Relaxed surfaces of ZnSn2O3 (Cmc21)

Miller indices refer to the conventional cell with roughly a = 15.2 Å, b = 5.5 Å, c = 5.2 Å. A slab's termination, or an adsorbate's site, needn't be the most stable one. Unless it was free, the lattice is the bulk crystal's, which may come from another functional.

A (100) slab (12 O, 8 Sn and 4 Zn atoms), relaxed in r2SCAN:
24
Lattice="5.1593 0 0 0 5.5253 0 0 0 25.7375" pbc="T T F"
Sn 0.039 1.212 7.149
Sn 2.618 4.313 7.149
O 3.247 0.71 7.65
O 0.667 4.815 7.65
Zn 2.53 1.666 9.176
O 0.529 1.924 9.179
O 3.109 3.601 9.179
Zn 5.109 3.86 9.176
O 3.25 0.702 10.698
O 0.67 4.824 10.698
Sn 0.033 1.21 11.214
Sn 2.613 4.315 11.214
Sn 2.613 1.553 14.524
Sn 0.033 3.973 14.524
O 0.67 2.061 15.039
O 3.25 3.464 15.039
O 3.109 0.839 16.558
Zn 5.109 1.097 16.561
Zn 2.53 4.428 16.561
O 0.529 4.687 16.558
O 0.667 2.052 18.087
O 3.247 3.473 18.087
Sn 2.618 1.55 18.589
Sn 0.039 3.975 18.589
